Relaxed structures: Fm-3m Au(111) on P-421c Pd4Se(100)

4 cells of Au(111) on 1 of Pd4Se(100), with [1-21] along [010]; the film is strained by +4.4% and −2.4% in the plane and −1.4% along its normal. The learned potential PET-MAD placed the film on the substrate, for up to three pairs of terminations. DFT then relaxed up to 6 Å on each side of the interface, with the rest of the substrate held and the rest of the film rigid, and the same atoms of each slab alone.

The interface (Au20Pd20Se5), relaxed in r2SCAN+rVV10:
45
Lattice="5.255 0 0 0 5.6772 0 0 0 38.4" pbc="T T F"
Se 2.663 2.848 7.418
Pd 3.904 4.776 8.267
Pd 4.542 1.968 8.683
Pd 1.958 0.989 8.87
Pd 1.343 3.781 9.241
Se 0.043 0.04 10.039
Pd 3.79 3.745 10.784
Pd 3.337 0.883 11.322
Pd 0.687 1.99 11.466
Pd 1.206 4.79 11.991
Se 2.627 2.839 12.699
Pd 4.037 4.797 13.374
Pd 4.581 1.958 13.917
Pd 1.953 0.88 14.109
Pd 1.376 3.707 14.625
Se 5.236 0.06 15.31
Pd 3.838 3.703 15.909
Pd 3.192 0.654 16.704
Pd 0.552 1.827 16.97
Pd 0.972 4.614 17.203
Se 2.718 2.833 17.774
Pd 3.993 4.541 19.084
Pd 4.06 1.583 19.321
Pd 1.426 0.361 19.356
Pd 1.15 3.17 19.517
Au 4.964 0.182 21.506
Au 2.355 4.569 21.523
Au 2.274 1.707 21.596
Au 4.785 3.051 21.625
Au 3.244 0.254 23.872
Au 0.574 1.645 23.883
Au 3.17 3.102 23.919
Au 0.598 4.493 23.866
Au 1.518 0.243 26.2
Au 4.146 1.662 26.2
Au 1.518 3.081 26.2
Au 4.146 4.501 26.2
Au 5.079 0.241 28.534
Au 2.452 1.66 28.534
Au 5.079 3.079 28.534
Au 2.452 4.499 28.534
Au 3.389 0.236 30.917
Au 0.762 1.656 30.917
Au 3.389 3.075 30.917
Au 0.762 4.494 30.917

The strained slab of Fm-3m Au(111) alone (Au20), relaxed in r2SCAN+rVV10:
20
Lattice="5.255 0 0 0 5.6772 0 0 0 23.04" pbc="T T F"
Au 4.869 0.235 6.851
Au 2.241 1.655 6.851
Au 4.869 3.074 6.851
Au 2.241 4.493 6.851
Au 3.182 0.237 9.204
Au 0.555 1.657 9.204
Au 3.182 3.076 9.204
Au 0.555 4.495 9.204
Au 1.489 0.239 11.519
Au 4.117 1.658 11.519
Au 1.489 3.077 11.519
Au 4.117 4.497 11.519
Au 5.05 0.237 13.852
Au 2.423 1.656 13.852
Au 5.05 3.075 13.852
Au 2.423 4.495 13.852
Au 3.36 0.232 16.236
Au 0.733 1.652 16.236
Au 3.36 3.071 16.236
Au 0.733 4.49 16.236

The interface (Au20Pd20Se5), relaxed in r2SCAN+rVV10:
45
Lattice="5.255 0 0 0 5.6772 0 0 0 38.4" pbc="T T F"
Pd 3.844 4.692 7.541
Pd 4.522 2.062 8.092
Pd 2.035 1.083 8.247
Pd 1.436 3.742 8.508
Se 0.074 5.673 9.125
Pd 3.772 3.767 10.054
Pd 3.406 0.884 10.583
Pd 0.714 1.993 10.696
Pd 1.185 4.824 11.207
Se 2.608 2.839 11.951
Pd 4.037 4.797 12.607
Pd 4.581 1.958 13.151
Pd 1.953 0.88 13.343
Pd 1.41 3.719 13.886
Se 0.02 0.008 14.568
Pd 3.854 3.724 15.185
Pd 3.289 0.932 15.702
Pd 0.639 1.979 16.094
Pd 1.246 4.823 16.575
Se 2.682 2.803 17.154
Pd 3.959 4.867 17.671
Pd 4.782 2.446 18.763
Pd 2.385 1.11 18.967
Se 0.201 0.102 19.207
Pd 1.86 3.931 19.276
Au 3.144 2.592 21.304
Au 2.957 5.451 21.426
Au 0.509 1.407 21.474
Au 0.272 4.16 21.497
Au 3.945 1.254 23.732
Au 1.352 2.72 23.763
Au 3.913 4.09 23.772
Au 1.305 5.553 23.786
Au 2.258 1.273 26.081
Au 4.886 2.692 26.081
Au 2.258 4.112 26.081
Au 4.886 5.531 26.081
Au 0.564 1.271 28.414
Au 3.191 2.69 28.414
Au 0.564 4.11 28.414
Au 3.191 5.529 28.414
Au 4.129 1.267 30.798
Au 1.501 2.686 30.798
Au 4.129 4.105 30.798
Au 1.501 5.525 30.798
